Relaxed structures from a DFT study of In on Si's site next to interstitial Si in Si (Fd-3m)

They can include metastable forms, forms that only their symmetry keeps from distorting, and reference structures, such as a clean host or a free molecule. Many lattices were held, and may come from another functional. Learned potentials proposed many of the starting structures, and made any amorphous part.

A supercell with the defect (1 In and 216 Si atoms, charge +1), relaxed in r2SCAN:
217
Lattice="16.3327 0 0 0 0 16.3327 0 -16.3327 0" pbc="T T T"
Si 0.681 -15.652 0.679
Si 6.129 -15.653 0.678
Si 11.566 -15.655 0.68
Si 3.405 -12.928 0.675
Si 8.847 -12.932 0.679
Si 14.289 -12.93 0.676
Si 0.68 -10.204 0.678
Si 6.124 -10.208 0.68
Si 11.564 -10.215 0.682
Si 3.4 -7.486 0.679
Si 8.843 -7.49 0.683
Si 14.281 -7.51 0.703
Si 0.678 -4.767 0.68
Si 6.118 -4.768 0.682
Si 11.558 -4.774 0.694
Si 8.823 -2.051 0.703
Si 3.402 -2.043 0.676
Si 14.286 -2.047 0.684
Si 4.77 -14.286 2.032
Si 10.207 -14.29 2.036
Si 15.653 -14.288 2.035
Si 2.047 -11.563 2.032
Si 7.489 -11.568 2.037
Si 12.929 -11.571 2.039
Si 15.654 -8.852 2.045
Si 4.765 -8.844 2.037
Si 10.207 -8.849 2.042
Si 2.043 -6.125 2.036
Si 7.484 -6.125 2.042
Si 12.925 -6.131 2.049
Si 4.762 -3.404 2.039
Si 10.201 -3.407 2.049
Si 15.651 -3.406 2.04
Si 2.045 -0.68 2.035
Si 7.481 -0.679 2.045
Si 12.927 -0.682 2.04
Si 3.413 -15.652 3.387
Si 8.848 -15.653 3.397
Si 14.288 -15.647 3.393
Si 0.681 -12.92 3.387
Si 6.129 -12.928 3.397
Si 11.562 -12.929 3.395
Si 3.404 -10.204 3.397
Si 8.846 -10.209 3.401
Si 14.286 -10.199 3.392
Si 0.68 -7.485 3.397
Si 6.124 -7.486 3.401
Si 11.564 -7.489 3.408
Si 3.403 -4.771 3.395
Si 8.844 -4.769 3.408
Si 14.289 -4.766 3.401
Si 0.685 -2.044 3.393
Si 6.134 -2.046 3.392
Si 11.567 -2.043 3.401
Si 2.061 -14.272 4.734
Si 12.92 -14.291 4.749
Si 15.66 -11.54 4.734
Si 2.041 -3.412 4.749
Si 4.792 -0.672 4.734
Si 15.653 -0.68 4.743
Si 7.494 -14.286 4.756
Si 4.772 -11.561 4.754
Si 10.209 -11.567 4.76
Si 2.047 -8.838 4.756
Si 7.488 -8.844 4.759
Si 12.929 -8.846 4.764
Si 4.765 -6.123 4.76
Si 10.207 -6.125 4.767
Si 15.65 -6.129 4.757
Si 7.487 -3.404 4.764
Si 12.928 -3.405 4.759
Si 10.204 -0.682 4.757
Si 6.139 -15.652 6.113
Si 11.56 -15.652 6.116
Si 0.694 -15.639 6.074
Si 3.412 -12.921 6.114
Si 8.851 -12.928 6.121
Si 14.257 -12.867 6.059
Si 0.68 -10.194 6.113
Si 6.129 -10.204 6.121
Si 11.562 -10.203 6.122
Si 3.405 -7.482 6.121
Si 8.846 -7.486 6.124
Si 14.289 -7.483 6.124
Si 0.68 -4.773 6.116
Si 6.13 -4.771 6.122
Si 11.57 -4.763 6.126
Si 3.466 -2.076 6.059
Si 8.849 -2.044 6.124
Si 14.294 -2.038 6.11
Si 15.655 -14.204 7.396
Si 2.129 -0.678 7.396
Si 4.792 -14.271 7.465
Si 10.208 -14.291 7.484
Si 7.494 -11.563 7.478
Si 12.921 -11.557 7.484
Si 2.061 -11.541 7.465
Si 4.77 -8.838 7.478
Si 10.207 -8.844 7.482
Si 15.652 -8.842 7.481
Si 2.042 -6.125 7.484
Si 7.489 -6.126 7.482
Si 12.93 -6.122 7.487
Si 4.776 -3.412 7.484
Si 10.211 -3.403 7.487
Si 15.646 -3.409 7.466
Si 7.491 -0.68 7.481
Si 12.924 -0.686 7.466
Si 14.246 -15.553 8.746
Si 0.78 -2.086 8.746
Si 8.847 -15.652 8.845
Si 3.452 -15.639 8.832
Si 0.694 -12.881 8.831
Si 6.139 -12.92 8.845
Si 11.56 -12.924 8.845
Si 3.413 -10.194 8.846
Si 8.848 -10.204 8.845
Si 14.288 -10.2 8.84
Si 0.681 -7.486 8.845
Si 6.129 -7.485 8.845
Si 11.565 -7.488 8.847
Si 3.409 -4.773 8.845
Si 8.844 -4.767 8.847
Si 6.132 -2.044 8.84
Si 14.292 -4.766 8.857
Si 11.567 -2.041 8.857
Si 0.467 -15.866 9.059
Si 7.491 -14.288 10.206
Si 12.924 -14.272 10.213
Si 2.13 -14.203 10.203
Si 10.204 -11.564 10.207
Si 4.793 -11.54 10.198
Si 15.653 -11.55 10.206
Si 7.48 -8.852 10.204
Si 2.045 -8.841 10.206
Si 12.926 -8.848 10.207
Si 10.162 -6.17 10.205
Si 4.769 -6.129 10.207
Si 15.649 -6.133 10.209
Si 12.828 -3.505 10.211
Si 2.06 -3.409 10.212
Si 7.485 -3.406 10.207
Si 4.783 -0.68 10.206
Si 10.2 -0.683 10.209
In 15.362 -0.97 10.499
Si 11.567 -15.664 11.566
Si 0.781 -15.552 11.613
Si 6.133 -15.647 11.57
Si 3.467 -12.866 11.601
Si 8.85 -12.93 11.57
Si 14.295 -12.916 11.564
Si 0.686 -10.2 11.57
Si 6.134 -10.198 11.573
Si 11.566 -10.209 11.569
Si 3.402 -7.483 11.57
Si 8.822 -7.511 11.578
Si 14.286 -7.492 11.572
Si 0.669 -4.766 11.566
Si 6.124 -4.766 11.569
Si 11.495 -4.838 11.584
Si 3.416 -2.038 11.564
Si 8.841 -2.047 11.572
Si 13.961 -2.372 11.897
Si 4.777 -14.291 12.938
Si 10.211 -14.294 12.928
Si 15.647 -14.272 12.935
Si 2.042 -11.556 12.938
Si 7.487 -11.571 12.93
Si 12.928 -11.566 12.93
Si 10.201 -8.857 12.933
Si 4.762 -8.845 12.93
Si 15.651 -8.847 12.931
Si 2.039 -6.121 12.928
Si 7.476 -6.131 12.933
Si 12.918 -6.147 12.939
Si 4.767 -3.404 12.93
Si 10.186 -3.415 12.939
Si 2.061 -0.686 12.935
Si 7.486 -0.681 12.931
Si 15.647 -3.505 13.031
Si 12.828 -0.686 13.031
Si 3.41 -15.652 14.299
Si 8.845 -15.655 14.292
Si 14.293 -15.664 14.291
Si 0.681 -12.923 14.299
Si 6.131 -12.929 14.297
Si 11.57 -12.933 14.288
Si 3.404 -10.202 14.297
Si 8.844 -10.215 14.295
Si 14.29 -10.208 14.292
Si 0.678 -7.488 14.292
Si 6.118 -7.489 14.295
Si 11.558 -7.501 14.3
Si 3.4 -4.762 14.289
Si 8.832 -4.774 14.3
Si 0.669 -2.04 14.291
Si 6.125 -2.043 14.292
Si 14.273 -4.838 14.363
Si 11.495 -2.06 14.363
Si 12.931 -14.294 15.647
Si 4.766 -11.567 15.649
Si 2.039 -3.402 15.647
Si 2.042 -14.291 15.651
Si 7.49 -14.29 15.651
Si 10.208 -11.574 15.651
Si 15.651 -11.564 15.654
Si 12.926 -8.856 15.657
Si 2.043 -8.843 15.651
Si 7.484 -8.848 15.652
Si 15.653 -6.17 15.695
Si 4.759 -6.125 15.651
Si 10.203 -6.13 15.656
Si 7.477 -3.407 15.657
Si 12.918 -3.414 15.671
Si 4.769 -0.682 15.654
Si 10.163 -0.68 15.695
Si 15.649 -0.683 15.658
